Relaxed surfaces of ZrSc2N3 (I4/mmm)

Miller indices refer to the conventional cell with roughly a = 3.2 Å, c = 13.6 Å. A slab's termination, or an adsorbate's site, needn't be the most stable one. Unless it was free, the lattice is the bulk crystal's, which may come from another functional.

A (110) slab (12 N, 8 Sc and 4 Zr atoms), relaxed in r2SCAN:
24
Lattice="4.5302 0 0 -2.2651 6.7738 0 0 0 21.7954" pbc="T T F"
N 2.265 0 7.502
N 0 2.245 7.529
N 2.265 4.529 7.529
Zr 0 0 7.601
Sc 2.265 2.286 7.585
Sc 0 4.488 7.585
N 0 0 9.711
N 2.265 2.259 9.746
N 0 4.514 9.746
Zr 2.265 0 9.799
Sc 0 2.294 9.78
Sc 2.265 4.48 9.78
Zr 0 0 11.996
N 0 2.259 12.05
Sc 2.265 2.294 12.015
Sc 0 4.48 12.015
N 2.265 4.514 12.05
N 2.265 0 12.085
Zr 2.265 0 14.194
Sc 0 2.286 14.21
Sc 2.265 4.488 14.21
N 0 0 14.293
N 2.265 2.245 14.266
N 0 4.529 14.266

A (110) slab with H added as an adsorbate (1 H, 24 N, 16 Sc and 8 Zr atoms), relaxed in r2SCAN with the first 24 atoms held:
49
Lattice="2.2651 6.7738 0 -9.0605 0 0 0 0 21.7954" pbc="T T F"
N -6.795 0 6.252
N -2.265 0 6.252
N -4.53 2.245 6.279
N 0 2.245 6.279
Sc -6.795 2.286 6.335
Sc -2.265 2.286 6.335
N -6.795 4.529 6.279
Sc -4.53 4.488 6.335
N -2.265 4.529 6.279
Sc 0 4.488 6.335
Zr -4.53 0 6.351
Zr 0 0 6.351
Zr -6.795 0 8.549
N -4.53 0 8.461
Zr -2.265 0 8.549
N 0 0 8.461
N -6.795 2.259 8.496
Sc -4.53 2.294 8.53
N -2.265 2.259 8.496
Sc 0 2.294 8.53
Sc -6.795 4.48 8.53
N -4.53 4.514 8.496
Sc -2.265 4.48 8.53
N 0 4.514 8.496
Zr -9.026 0 10.772
N -6.795 0 10.805
Zr -4.565 0 10.772
N -2.265 0 10.839
Sc -6.793 2.273 10.796
N -4.532 2.254 10.805
Sc -2.268 2.294 10.78
N 0.001 2.257 10.806
N -6.794 4.52 10.805
Sc -4.533 4.5 10.796
N -2.266 4.517 10.806
Sc 0.002 4.479 10.78
Zr -2.265 0 12.95
N -0.009 0.002 13.013
N -2.265 2.241 13.012
N -6.796 2.255 12.997
Sc -4.535 2.291 12.982
Sc 0.005 2.287 12.983
Sc -6.791 4.483 12.982
N -4.53 4.519 12.997
Sc -2.27 4.487 12.983
N 0 4.532 13.012
N -2.256 6.771 13.013
Zr -6.795 0 13.207
H -4.527 6.773 15.141

A (110) slab with H added as an adsorbate (1 H, 24 N, 16 Sc and 8 Zr atoms), relaxed in r2SCAN with the first 24 atoms held:
49
Lattice="2.2651 6.7738 0 -9.0605 0 0 0 0 21.7954" pbc="T T F"
N -6.795 0 6.252
N -2.265 0 6.252
N -4.53 2.245 6.279
N 0 2.245 6.279
Sc -6.795 2.286 6.335
Sc -2.265 2.286 6.335
N -6.795 4.529 6.279
Sc -4.53 4.488 6.335
N -2.265 4.529 6.279
Sc 0 4.488 6.335
Zr -4.53 0 6.351
Zr 0 0 6.351
Zr -6.795 0 8.549
N -4.53 0 8.461
Zr -2.265 0 8.549
N 0 0 8.461
N -6.795 2.259 8.496
Sc -4.53 2.294 8.53
N -2.265 2.259 8.496
Sc 0 2.294 8.53
Sc -6.795 4.48 8.53
N -4.53 4.514 8.496
Sc -2.265 4.48 8.53
N 0 4.514 8.496
Sc -6.798 2.319 10.798
N -4.532 2.255 10.806
Sc -2.262 2.297 10.78
N 0.002 2.259 10.804
N -6.795 4.523 10.753
Sc -4.556 4.475 10.795
N -2.265 4.518 10.791
Sc 0.026 4.477 10.793
Zr -6.794 6.746 10.776
N -4.532 6.769 10.838
Zr -2.267 6.772 10.763
N 0.002 6.771 10.839
N 0 0.023 12.998
N -6.795 2.216 12.996
N -2.265 2.24 13.007
Sc -4.53 2.289 12.986
Sc 0 2.288 12.982
N -4.504 4.527 12.99
Sc -2.267 4.485 12.967
N -0.025 4.537 12.99
Zr -4.535 6.77 12.969
N -2.264 6.772 13.023
Zr 0.005 6.763 12.97
Sc -6.793 4.481 13.251
H -6.792 4.562 15.147
